Relaxed structures from a DFT study of an O vacancy holding one H in amorphous In-Si oxide (In:Si = 14:1)

They can include metastable forms and reference structures, such as a clean host or a free molecule. Learned potentials proposed many of the starting structures, and made any amorphous part.

A periodic cell (HIn56O91Si4, charge +1), relaxed in r2SCAN:
152
Lattice="12.5791 0 0 0 12.5791 0 0 0 12.5791" pbc="T T T"
O 3.008 4.856 0.076
O 6.225 8.732 0.113
In 9.544 7.239 0.219
O 0.381 9.798 0.172
O 7.536 6.279 0.309
In 8.516 4.242 0.398
O 12.165 4.659 0.671
In 7.591 0.499 0.773
O 5.397 0.146 0.903
In 0.327 0.702 0.926
In 3.642 1.435 1.049
O 11.095 1.905 1.143
O 7.416 10.736 1.149
O 1.639 2.387 1.193
O 7.698 2.567 1.252
O 3.803 7.055 1.303
O 11.148 7.822 1.377
O 4.628 3.343 1.549
In 0.193 6.47 1.495
In 5.269 10.619 1.549
O 10.622 10.888 1.549
O 9.726 5.389 1.563
In 6.404 7.269 1.77
O 3.165 10.226 1.887
In 12.21 9.585 2.225
O 8.333 8.099 2.42
In 11.206 3.996 2.508
In 6.471 3.467 2.654
O 1.583 5.293 2.658
O 8.429 12.565 2.745
In 3.542 4.867 2.783
O 1.057 8.047 2.751
O 5.331 8.737 2.787
In 8.929 10.288 2.777
O 3.009 0.85 2.923
In 10.34 0.89 2.882
O 5.523 5.6 2.938
In 3.157 8.295 2.945
O 0.036 0.578 2.955
O 9.761 2.781 3.446
O 11.591 5.963 3.446
In 9.969 7.217 3.37
O 0.897 10.869 3.496
In 1.48 2.184 3.577
O 5.274 11.425 3.584
In 3.075 11.542 3.588
O 10.649 9.287 3.752
O 6.109 1.919 3.942
O 7.703 4.63 3.931
O 12.487 3.382 4.176
In 6.92 0.008 4.375
O 3.102 3.395 4.427
In 0.853 6.423 4.37
Si 0.117 12.03 4.412
O 2.999 6.726 4.526
O 3.365 9.715 4.638
O 7.722 10.44 4.571
O 11.057 12.342 4.557
In 5.717 9.569 4.678
In 6.386 5.813 4.973
O 1.299 0.454 5.09
In 8.765 3.341 5.199
In 5.018 2.413 5.632
O 5.628 7.648 5.617
O 9.628 7.58 5.551
O 0.259 8.115 5.605
In 11.03 9.29 5.816
O 0.036 10.938 5.831
O 9.93 5.023 5.907
In 1.711 9.743 5.851
O 8.38 0.237 5.967
O 4.903 4.693 6.105
In 11.727 3.85 6.208
O 5.618 0.421 6.25
O 10.241 2.399 6.347
O 0.668 5.455 6.277
O 7.069 3.073 6.441
In 2.417 3.973 6.35
In 3.812 6.944 6.419
In 10.474 0.403 6.49
Si 9.256 6.356 6.584
O 7.637 6.102 6.715
O 5.984 10.031 6.688
In 8.052 10.675 6.806
O 10.129 10.891 6.931
O 0.818 2.756 7.026
O 3.492 2.265 7.105
In 1.555 0.639 7.182
O 2.725 11.328 7.224
O 2.382 8.359 7.324
In 7.347 1.245 7.527
H 2.728 5.321 7.624
In 0.401 7.216 7.561
In 5.005 11.568 7.753
O 12.088 0.296 7.927
In 6.069 4.525 7.929
In 6.246 8.256 8.003
O 11.596 8.831 7.984
O 8.245 8.923 8.035
O 9.957 6.58 8.053
O 4.86 6.559 8.19
O 7.133 11.846 8.386
O 11.453 4.194 8.478
In 11.621 10.914 8.531
O 6.029 2.429 8.776
In 2.601 9.904 8.867
O 4.673 9.643 8.974
O 8.824 1.373 9.141
In 0.431 3.058 9.136
O 1.88 1.405 9.176
O 7.744 4.683 9.231
In 3.954 2.101 9.254
In 9.809 8.4 9.345
O 1.21 6.988 9.437
O 4.283 12.568 9.434
In 9.864 4.919 9.471
In 3.006 5.777 9.547
O 0.853 10.865 9.618
O 4.432 4.221 9.741
O 10.036 10.758 9.927
O 6.493 7.833 10.073
In 8.338 12.09 10.13
In 7.552 2.692 10.264
O 1.679 4.251 10.284
In 0.991 0.186 10.566
In 7.153 6.095 10.791
O 9.309 6.525 10.763
In 4.849 8.837 10.939
O 2.561 9.167 10.865
O 12.509 2.228 11.046
In 0.622 8.301 11.03
O 11.19 8.565 10.974
O 6.961 10.746 11.122
O 9.451 3.413 11.218
O 3.946 6.811 11.235
O 6.946 0.949 11.282
In 5.184 12.43 11.286
O 4.042 1.886 11.533
O 6.696 4.152 11.647
In 10.56 1.618 11.688
O 11.921 12.379 11.803
In 4.691 3.823 11.905
In 10.763 10.557 12.012
O 9.265 0.001 12.067
O 4.41 10.62 12.07
In 1.101 3.754 12.236
O 8.901 9.184 12.16
Si 7.428 9.805 12.346
O 1.5 6.963 12.443
O 2.071 12.549 12.433
Si 3.053 6.493 12.571
In 2.338 10.471 12.559

A periodic cell (HIn56O91Si4, charge +1), relaxed in HSE06:
152
Lattice="12.5791 0 0 0 12.5791 0 0 0 12.5791" pbc="T T T"
O 2.998 4.859 0.087
O 6.214 8.756 0.128
O 0.397 9.777 0.176
O 7.521 6.279 0.309
In 9.511 7.228 0.255
In 8.491 4.234 0.401
O 12.183 4.654 0.735
In 7.58 0.501 0.768
O 5.401 0.132 0.915
In 0.316 0.695 0.938
In 3.635 1.42 1.066
O 11.091 1.88 1.147
O 1.635 2.369 1.194
O 7.666 2.568 1.245
O 7.426 10.732 1.157
O 3.784 7.098 1.276
O 11.148 7.808 1.363
O 9.713 5.374 1.543
In 0.201 6.481 1.514
In 5.281 10.611 1.544
O 10.606 10.835 1.523
O 4.609 3.325 1.566
In 6.398 7.281 1.762
O 3.185 10.216 1.879
In 12.21 9.581 2.21
O 8.344 8.083 2.421
In 11.206 4.026 2.534
In 6.447 3.423 2.661
O 1.617 5.348 2.672
O 8.434 12.575 2.744
In 3.542 4.836 2.792
O 1.057 8.061 2.759
O 5.331 8.741 2.779
In 8.931 10.292 2.772
O 2.992 0.839 2.928
In 10.334 0.911 2.891
O 5.509 5.597 2.893
O 0.03 0.607 2.963
In 3.159 8.286 2.952
O 9.772 2.8 3.427
O 11.604 5.989 3.447
In 9.996 7.25 3.372
O 0.897 10.906 3.434
In 1.473 2.174 3.604
O 5.283 11.414 3.587
In 3.082 11.528 3.557
O 10.655 9.293 3.75
O 7.671 4.583 3.912
O 6.075 1.891 3.955
O 12.504 3.407 4.18
In 6.923 0.002 4.381
O 3.071 3.409 4.432
In 0.869 6.426 4.386
Si 0.121 12.033 4.387
O 11.056 12.323 4.527
O 2.995 6.762 4.57
O 3.356 9.732 4.625
O 7.724 10.44 4.567
In 5.732 9.568 4.67
In 6.386 5.822 4.901
O 1.269 0.466 5.104
In 8.798 3.36 5.182
O 5.641 7.638 5.518
O 9.664 7.568 5.549
O 0.289 8.121 5.615
In 5.044 2.416 5.661
In 11.062 9.291 5.806
O 0.057 10.917 5.775
O 9.989 5.012 5.884
In 1.738 9.75 5.863
O 8.373 0.209 5.981
O 4.963 4.661 6.051
In 11.751 3.825 6.218
O 5.631 0.425 6.276
O 10.274 2.369 6.279
O 0.695 5.459 6.298
In 10.47 0.376 6.45
O 7.133 3.04 6.419
In 2.426 3.98 6.364
In 3.874 6.963 6.428
O 7.684 6.029 6.633
Si 9.295 6.33 6.56
O 5.985 10.008 6.698
In 8.058 10.663 6.811
O 10.134 10.865 6.912
O 3.501 2.288 7.099
O 0.834 2.768 7.059
In 1.526 0.628 7.195
O 2.726 11.335 7.238
O 2.421 8.376 7.333
In 7.346 1.239 7.535
H 2.806 5.35 7.639
In 0.447 7.242 7.55
In 6.228 4.578 7.801
In 5.021 11.568 7.757
O 12.066 0.267 7.881
O 9.948 6.559 8.046
O 11.608 8.832 7.969
O 5.025 6.541 8.111
In 6.246 8.309 8.088
O 8.246 8.919 8.063
O 7.146 11.834 8.381
O 11.399 4.121 8.489
In 11.602 10.911 8.541
O 6.03 2.53 8.736
In 2.598 9.922 8.873
O 4.666 9.66 9.006
O 8.772 1.389 9.147
O 1.868 1.397 9.186
In 3.967 2.119 9.23
In 0.392 3.028 9.156
O 7.762 4.712 9.246
In 9.832 8.379 9.323
O 4.343 0.037 9.416
O 1.204 7.006 9.432
In 9.868 4.921 9.495
In 2.897 5.709 9.615
O 0.854 10.905 9.586
O 4.285 4.176 9.835
O 10.028 10.8 9.927
O 6.457 7.838 10.133
In 8.324 12.108 10.136
In 7.521 2.711 10.261
O 1.513 4.291 10.333
In 0.978 0.186 10.588
In 7.16 6.102 10.794
O 9.323 6.531 10.775
O 11.212 8.62 10.918
O 2.539 9.195 10.864
In 0.624 8.3 11.046
In 4.812 8.836 10.97
O 12.485 2.195 11.059
O 6.973 10.764 11.139
O 9.425 3.403 11.234
O 3.884 6.819 11.216
O 6.924 0.965 11.278
In 5.17 12.447 11.296
O 4.041 1.854 11.572
O 6.665 4.167 11.638
In 10.547 1.616 11.715
O 11.915 12.361 11.826
In 4.669 3.797 11.925
In 10.754 10.549 11.996
O 9.242 0.028 12.065
O 4.401 10.634 12.064
O 8.893 9.166 12.16
In 1.074 3.737 12.275
Si 7.431 9.809 12.35
O 1.473 6.946 12.439
O 2.046 12.533 12.445
Si 3.03 6.493 12.573
In 2.336 10.472 12.573

A periodic cell (In56O92Si4), relaxed in r2SCAN:
152
Lattice="12.5791 0 0 0 12.5791 0 0 0 12.5791" pbc="T T T"
Si 3.015 6.501 0.011
In 2.324 10.486 0.02
O 2.937 4.867 0.052
In 9.608 7.249 0.121
O 6.193 8.78 0.171
O 0.357 9.819 0.198
O 7.567 6.343 0.283
In 8.471 4.282 0.413
O 12.118 4.664 0.659
In 7.577 0.506 0.807
O 5.397 0.164 0.947
In 0.301 0.677 0.931
In 3.625 1.444 1.07
O 11.085 1.891 1.15
O 1.604 2.369 1.204
O 7.653 2.586 1.235
O 7.407 10.76 1.193
O 3.762 7.043 1.33
O 11.127 7.829 1.384
In 0.176 6.462 1.5
O 4.569 3.37 1.577
O 9.71 5.417 1.56
In 5.257 10.637 1.583
O 10.602 10.902 1.594
In 6.423 7.299 1.775
O 3.152 10.238 1.917
In 12.196 9.581 2.247
In 11.177 3.987 2.491
O 8.281 8.126 2.532
In 6.422 3.459 2.648
O 1.548 5.252 2.65
O 8.419 0 2.785
O 1.047 8.039 2.757
O 5.312 8.754 2.792
In 8.92 10.283 2.826
O 3.007 0.855 2.937
In 10.352 0.866 2.9
In 3.527 4.942 2.879
O 5.537 5.616 2.885
O 0.033 0.548 2.962
In 3.152 8.299 2.977
In 9.957 7.2 3.337
O 9.726 2.759 3.402
O 11.584 5.954 3.417
O 0.894 10.849 3.497
In 1.47 2.185 3.558
O 5.259 11.436 3.623
In 3.057 11.552 3.622
O 10.664 9.267 3.782
O 7.702 4.614 3.876
O 6.086 1.923 3.962
O 12.426 3.298 4.132
In 6.904 0.016 4.408
O 3.063 3.403 4.445
In 0.852 6.413 4.354
Si 0.123 11.999 4.426
O 3.025 6.691 4.505
O 7.702 10.446 4.599
O 11.067 12.318 4.575
In 5.702 9.565 4.699
O 3.365 9.729 4.658
In 6.415 5.851 4.893
O 1.32 0.416 5.091
In 8.743 3.312 5.149
O 9.667 7.538 5.541
O 5.611 7.637 5.545
O 0.349 8.083 5.648
In 4.997 2.447 5.654
O 9.932 4.969 5.845
O 0.054 10.906 5.842
In 11.084 9.207 5.852
In 1.748 9.737 5.912
O 8.369 0.198 6.005
O 4.974 4.684 6.019
In 11.683 3.773 6.169
O 0.498 5.377 6.159
O 5.609 0.443 6.281
O 10.203 2.335 6.303
O 7.106 3.043 6.429
In 2.325 3.971 6.357
In 10.473 0.353 6.506
Si 9.289 6.298 6.544
In 3.889 6.851 6.485
O 7.676 6.032 6.635
O 5.98 10.018 6.723
In 8.06 10.663 6.814
O 10.145 10.84 6.928
O 0.77 2.698 7.025
O 3.455 2.28 7.111
In 1.57 0.636 7.191
O 2.737 11.344 7.274
O 2.472 8.405 7.372
In 0.622 7.081 7.55
In 7.341 1.248 7.552
O 2.587 5.612 7.587
In 6.215 4.596 7.809
In 5.005 11.575 7.777
O 12.09 0.258 7.948
O 9.944 6.519 8.027
O 11.644 8.777 8.001
O 8.275 8.914 8.044
In 6.271 8.315 8.104
O 5.185 6.517 8.174
O 7.138 11.839 8.403
O 11.382 4.088 8.454
In 11.619 10.866 8.537
O 6.022 2.515 8.753
In 2.603 9.896 8.912
O 4.682 9.676 9.04
In 0.369 2.993 9.132
O 1.87 1.392 9.2
O 8.799 1.391 9.177
In 3.951 2.144 9.255
O 7.76 4.689 9.254
In 9.862 8.342 9.302
O 4.324 0.047 9.439
In 9.862 4.888 9.476
O 1.15 7.049 9.53
In 2.874 5.716 9.648
O 0.834 10.825 9.659
O 4.306 4.192 9.862
O 10.034 10.768 9.942
In 8.328 12.095 10.15
O 6.531 7.931 10.186
In 7.509 2.72 10.285
O 1.502 4.256 10.306
In 0.951 0.167 10.571
O 9.305 6.524 10.715
In 7.118 6.117 10.769
O 2.56 9.189 10.92
O 11.127 8.542 11.037
In 4.819 8.854 11.002
O 12.465 2.183 11.054
In 0.585 8.356 11.066
O 6.954 10.778 11.167
O 6.938 0.97 11.302
O 9.419 3.419 11.251
O 3.919 6.825 11.258
In 5.167 12.464 11.317
O 4.039 1.871 11.581
In 10.52 1.617 11.707
O 6.658 4.198 11.664
O 11.889 12.358 11.821
In 4.652 3.831 11.953
In 10.709 10.572 12.043
O 4.395 10.662 12.104
O 9.243 12.57 12.097
O 8.883 9.208 12.231
In 1.052 3.729 12.258
Si 7.411 9.831 12.389
O 2.043 12.552 12.436
O 1.47 7 12.468

A periodic cell (In56O92Si4), relaxed in HSE06:
152
Lattice="12.5791 0 0 0 12.5791 0 0 0 12.5791" pbc="T T T"
Si 3.003 6.499 0.008
In 2.328 10.483 0.025
O 2.939 4.867 0.059
In 9.534 7.229 0.204
O 6.19 8.788 0.171
O 0.385 9.79 0.199
O 7.528 6.319 0.293
In 8.448 4.256 0.415
O 12.139 4.657 0.711
In 7.569 0.507 0.801
In 0.301 0.678 0.947
O 5.401 0.147 0.957
In 3.629 1.439 1.096
O 11.084 1.879 1.162
O 1.608 2.358 1.206
O 7.617 2.582 1.242
O 7.419 10.747 1.192
O 3.755 7.081 1.3
O 11.132 7.811 1.359
O 9.692 5.39 1.539
In 0.183 6.47 1.51
O 4.558 3.361 1.6
In 5.272 10.625 1.577
O 10.588 10.839 1.557
In 6.407 7.301 1.771
O 3.176 10.222 1.903
In 12.199 9.574 2.226
In 11.18 4.011 2.511
O 8.314 8.097 2.487
In 6.399 3.423 2.667
O 1.575 5.299 2.657
O 8.426 0.006 2.779
O 1.047 8.047 2.764
O 5.319 8.755 2.789
In 8.925 10.285 2.811
O 2.988 0.841 2.943
In 10.343 0.898 2.912
In 3.527 4.925 2.91
O 5.521 5.619 2.873
O 0.024 0.583 2.968
In 3.153 8.287 2.977
O 9.734 2.785 3.395
O 11.589 5.974 3.418
In 9.989 7.238 3.355
O 0.894 10.892 3.427
In 1.465 2.178 3.585
O 5.267 11.423 3.625
In 3.063 11.533 3.584
O 10.671 9.272 3.777
O 7.664 4.573 3.881
O 6.056 1.897 3.98
O 12.444 3.328 4.137
In 6.907 0.006 4.408
In 0.86 6.413 4.365
Si 0.126 12.007 4.394
O 3.038 3.417 4.459
O 3.024 6.703 4.528
O 11.062 12.3 4.54
O 3.351 9.737 4.639
O 7.707 10.436 4.587
In 5.71 9.563 4.695
In 6.41 5.849 4.866
O 1.286 0.434 5.102
In 8.772 3.334 5.149
O 9.708 7.535 5.547
O 5.603 7.627 5.482
In 5.021 2.442 5.686
O 0.371 8.087 5.653
O 9.977 4.966 5.843
In 11.114 9.223 5.841
O 0.074 10.887 5.777
In 1.769 9.744 5.918
O 8.364 0.182 6.007
O 5.017 4.661 6.001
O 10.238 2.316 6.244
In 11.708 3.764 6.181
O 0.521 5.386 6.181
O 5.622 0.442 6.305
O 7.151 3.023 6.423
In 2.338 3.977 6.379
In 10.471 0.335 6.462
Si 9.323 6.29 6.535
In 3.92 6.855 6.492
O 7.717 6.007 6.577
O 5.992 10.002 6.727
In 8.069 10.656 6.82
O 10.147 10.83 6.906
O 3.464 2.291 7.107
O 0.785 2.717 7.06
In 1.535 0.626 7.201
O 2.74 11.355 7.275
O 2.485 8.424 7.38
In 0.649 7.108 7.539
In 7.342 1.242 7.554
O 2.637 5.615 7.602
In 6.303 4.615 7.752
In 5.024 11.574 7.785
O 12.069 0.233 7.89
O 9.941 6.506 8.034
O 11.644 8.797 7.98
O 5.281 6.523 8.104
O 8.281 8.922 8.084
In 6.28 8.348 8.157
O 7.149 11.83 8.398
O 11.338 4.034 8.478
In 11.598 10.873 8.553
O 6.017 2.572 8.73
In 2.602 9.924 8.91
O 4.679 9.689 9.054
O 1.853 1.386 9.206
O 8.75 1.406 9.171
In 3.955 2.143 9.231
In 0.347 2.983 9.157
O 7.774 4.709 9.266
In 9.886 8.32 9.287
O 4.362 0.073 9.432
In 9.867 4.891 9.508
O 1.125 7.047 9.517
O 0.842 10.882 9.619
In 2.796 5.68 9.679
O 4.193 4.147 9.915
O 10.033 10.853 9.948
O 6.484 7.905 10.213
In 8.314 12.12 10.156
In 7.487 2.727 10.278
O 1.39 4.288 10.346
In 0.946 0.171 10.6
In 7.138 6.116 10.777
O 9.328 6.528 10.752
O 2.542 9.212 10.904
O 11.163 8.633 10.955
In 4.792 8.848 11.014
O 12.452 2.161 11.067
In 0.591 8.346 11.071
O 3.867 6.83 11.234
O 6.968 10.788 11.176
O 6.915 0.98 11.299
O 9.398 3.402 11.265
In 5.155 12.473 11.328
O 4.038 1.845 11.623
O 6.632 4.197 11.647
In 10.52 1.617 11.739
O 11.893 12.348 11.855
In 4.637 3.808 11.965
In 10.706 10.566 12.018
O 9.223 0.028 12.1
O 4.394 10.663 12.095
O 8.875 9.181 12.209
In 1.043 3.722 12.29
Si 7.416 9.827 12.382
O 2.027 12.535 12.449
O 1.453 6.979 12.46

A periodic cell (HIn56O91Si4, charge +1), relaxed in r2SCAN:
152
Lattice="12.5791 0 0 0 12.5791 0 0 0 12.5791" pbc="T T T"
O 3.03 4.855 0.148
O 6.225 8.685 0.092
O 0.376 9.784 0.177
O 7.495 6.224 0.339
In 9.481 7.23 0.294
In 8.521 4.221 0.427
O 12.153 4.659 0.705
In 7.573 0.488 0.786
O 5.384 0.112 0.913
In 0.328 0.733 0.951
In 3.63 1.404 1.059
O 11.085 1.919 1.144
O 7.407 10.698 1.143
O 1.651 2.407 1.216
O 7.69 2.553 1.272
O 3.824 7.117 1.264
O 11.135 7.817 1.377
O 4.638 3.296 1.544
In 0.177 6.476 1.508
O 10.608 10.867 1.542
O 9.706 5.38 1.615
In 5.268 10.585 1.557
In 6.344 7.232 1.767
O 3.162 10.21 1.894
In 12.193 9.585 2.229
O 8.33 8.064 2.374
In 11.21 4.006 2.547
In 6.458 3.466 2.665
In 3.503 4.773 2.745
O 1.568 5.316 2.699
O 1.034 8.061 2.747
O 8.426 12.531 2.736
O 5.329 8.712 2.815
In 8.916 10.266 2.764
O 2.997 0.852 2.944
In 10.312 0.9 2.859
In 3.141 8.288 2.948
O 0.024 0.632 2.973
O 5.452 5.584 2.965
O 9.744 2.792 3.444
In 9.937 7.204 3.402
O 11.583 5.982 3.486
O 0.886 10.906 3.471
O 5.278 11.401 3.58
In 3.081 11.539 3.575
In 1.482 2.205 3.656
O 10.623 9.271 3.749
O 6.198 1.882 3.939
O 7.651 4.655 3.958
O 12.473 3.416 4.229
O 3.159 3.357 4.424
In 0.822 6.496 4.389
Si 0.098 12.059 4.388
In 6.946 12.526 4.373
O 2.926 6.802 4.542
O 11.02 12.312 4.5
O 3.354 9.733 4.647
O 7.715 10.383 4.565
In 5.682 9.547 4.702
In 6.312 5.813 5.011
O 1.249 0.496 5.103
In 8.729 3.337 5.183
In 5.088 2.307 5.621
O 9.632 7.565 5.58
O 0.268 8.204 5.62
O 5.508 7.619 5.699
In 11.011 9.332 5.802
O 0.005 10.981 5.806
In 1.712 9.836 5.873
O 8.384 0.17 5.97
O 9.869 4.991 5.966
O 4.984 4.529 6.137
O 5.663 0.348 6.238
O 10.178 2.341 6.326
In 11.661 3.758 6.254
In 10.484 0.359 6.442
O 0.234 5.669 6.428
O 7.114 3.005 6.48
In 2.747 3.995 6.455
In 3.634 6.957 6.475
Si 9.232 6.352 6.622
O 7.594 6.149 6.747
O 5.99 10.004 6.695
H 1.031 5.278 6.842
In 8.043 10.646 6.825
O 10.115 10.896 6.95
O 0.893 2.89 7.031
O 3.535 2.121 7.096
In 1.578 0.713 7.176
O 2.728 11.384 7.216
O 2.316 8.477 7.395
In 7.417 1.206 7.55
In 0.338 7.459 7.662
In 5.029 11.55 7.761
O 12.092 0.338 7.89
In 6.088 4.437 7.964
In 6.219 8.178 7.957
O 11.505 8.925 8.007
O 9.931 6.583 8.095
O 8.211 8.91 8.064
O 4.726 6.485 8.194
O 7.136 11.832 8.411
O 11.377 4.065 8.509
In 11.6 10.988 8.567
O 6.047 2.353 8.8
In 2.62 10.027 8.912
O 4.671 9.618 8.964
O 1.884 1.436 9.19
O 8.848 1.351 9.195
In 0.465 3.1 9.153
O 7.745 4.652 9.25
In 3.974 2.033 9.268
In 9.76 8.415 9.389
In 9.862 4.921 9.507
In 3.011 5.765 9.501
O 1.18 6.95 9.453
O 4.239 12.484 9.463
O 0.846 10.935 9.633
O 4.411 4.162 9.713
O 6.445 7.755 10.027
O 10.025 10.775 9.953
In 8.328 12.076 10.167
In 7.559 2.664 10.296
O 1.684 4.291 10.33
In 1.002 0.233 10.603
In 7.144 6.063 10.812
O 9.292 6.512 10.814
O 11.205 8.585 10.948
In 4.837 8.802 10.921
O 2.545 9.172 10.863
O 12.527 2.242 11.07
In 0.627 8.277 11.054
O 6.943 10.718 11.12
O 9.445 3.407 11.248
O 3.924 6.777 11.215
O 6.927 0.92 11.3
In 5.178 12.385 11.303
O 4.033 1.851 11.536
In 10.562 1.611 11.687
O 6.678 4.117 11.654
O 11.924 12.389 11.829
In 4.67 3.794 11.896
In 10.782 10.545 12.016
O 9.258 0.005 12.095
O 8.891 9.159 12.128
O 4.405 10.576 12.082
In 1.097 3.769 12.269
Si 7.418 9.773 12.339
O 1.498 6.938 12.458
O 2.074 12.546 12.472
Si 3.059 6.491 12.572
In 2.33 10.461 12.569

A periodic cell (HIn56O91Si4, charge +1), relaxed in HSE06:
152
Lattice="12.5791 0 0 0 12.5791 0 0 0 12.5791" pbc="T T T"
O 3.043 4.86 0.129
O 6.226 8.689 0.097
O 0.386 9.772 0.165
O 7.484 6.221 0.344
In 9.465 7.213 0.317
In 8.496 4.21 0.431
O 12.187 4.656 0.743
In 7.568 0.495 0.786
O 5.381 0.106 0.915
In 0.334 0.746 0.962
In 3.629 1.411 1.058
O 11.085 1.916 1.155
O 1.66 2.405 1.177
O 7.41 10.687 1.153
O 7.659 2.558 1.281
O 3.809 7.133 1.254
O 11.14 7.797 1.364
In 0.192 6.482 1.515
O 10.59 10.809 1.508
O 4.631 3.297 1.554
O 9.703 5.357 1.59
In 5.277 10.578 1.554
In 6.346 7.234 1.776
O 3.179 10.2 1.877
In 12.19 9.582 2.208
O 8.34 8.043 2.385
In 11.212 4.028 2.558
In 6.432 3.423 2.693
In 3.508 4.762 2.75
O 1.604 5.37 2.707
O 1.029 8.077 2.744
O 8.433 12.542 2.733
O 5.329 8.709 2.82
In 8.917 10.268 2.758
O 2.968 0.844 2.921
In 10.301 0.939 2.872
In 3.137 8.287 2.946
O 0.022 0.674 2.976
O 5.44 5.598 2.974
O 9.748 2.821 3.448
In 9.965 7.235 3.405
O 0.879 10.95 3.391
O 11.591 6 3.482
In 3.081 11.536 3.535
O 5.28 11.389 3.577
In 1.481 2.203 3.684
O 10.626 9.281 3.743
O 6.157 1.843 3.959
O 7.593 4.597 3.988
O 12.483 3.436 4.227
O 3.138 3.372 4.419
In 0.826 6.514 4.392
Si 0.103 12.068 4.352
In 6.949 12.509 4.38
O 11.024 12.318 4.469
O 2.907 6.859 4.572
O 3.337 9.762 4.63
O 7.709 10.381 4.556
In 5.679 9.544 4.704
In 6.294 5.803 5.02
O 1.24 0.498 5.104
In 8.743 3.347 5.2
O 9.666 7.558 5.578
O 0.285 8.213 5.628
In 5.126 2.288 5.674
O 5.5 7.613 5.701
O 0.02 10.965 5.735
In 11.038 9.335 5.787
In 1.73 9.852 5.882
O 8.384 0.147 5.981
O 9.886 4.985 5.969
O 5.013 4.492 6.151
O 5.679 0.329 6.271
O 10.21 2.322 6.285
In 11.675 3.752 6.257
In 10.485 0.339 6.408
O 0.24 5.68 6.435
O 7.144 2.971 6.497
In 2.763 3.994 6.452
In 3.627 6.973 6.49
Si 9.243 6.348 6.611
O 7.612 6.145 6.712
O 6.001 9.99 6.699
H 1.034 5.29 6.838
In 8.052 10.63 6.833
O 10.123 10.874 6.927
O 0.897 2.897 7.047
O 3.538 2.125 7.095
In 1.558 0.708 7.18
O 2.718 11.392 7.23
O 2.321 8.504 7.4
In 7.427 1.185 7.566
In 0.361 7.473 7.655
O 12.08 0.299 7.839
In 5.055 11.536 7.783
In 6.089 4.418 7.975
In 6.214 8.18 7.974
O 11.518 8.925 7.996
O 9.918 6.573 8.095
O 8.208 8.902 8.084
O 4.726 6.481 8.188
O 7.16 11.812 8.418
O 11.357 4.044 8.524
In 11.59 10.981 8.571
O 6.042 2.36 8.8
In 2.615 10.049 8.917
O 4.663 9.625 8.973
O 1.871 1.431 9.194
O 8.815 1.354 9.205
In 0.463 3.111 9.157
In 3.969 2.023 9.262
O 7.732 4.66 9.257
O 1.196 6.963 9.439
In 9.779 8.398 9.368
In 9.848 4.915 9.505
In 3.007 5.759 9.505
O 4.271 12.495 9.463
O 0.843 10.974 9.614
O 4.38 4.146 9.717
O 6.414 7.736 10.034
O 10.035 10.806 9.962
In 8.33 12.085 10.185
In 7.545 2.661 10.305
O 1.651 4.31 10.335
In 0.985 0.243 10.618
In 7.161 6.071 10.82
O 9.3 6.5 10.822
O 11.229 8.613 10.898
In 4.831 8.805 10.926
O 2.529 9.199 10.856
O 12.51 2.243 11.06
In 0.637 8.266 11.053
O 6.963 10.724 11.139
O 3.896 6.799 11.205
O 6.912 0.923 11.307
O 9.42 3.397 11.261
In 5.176 12.386 11.314
O 4.038 1.85 11.545
O 6.662 4.127 11.644
In 10.563 1.623 11.714
In 4.665 3.788 11.889
O 11.924 12.397 11.856
In 10.802 10.531 12.001
O 9.243 0.047 12.098
O 8.89 9.134 12.133
O 4.408 10.576 12.077
In 1.092 3.772 12.264
Si 7.427 9.766 12.347
O 1.489 6.928 12.453
O 2.06 12.536 12.467
Si 3.054 6.494 12.568
In 2.331 10.465 12.568
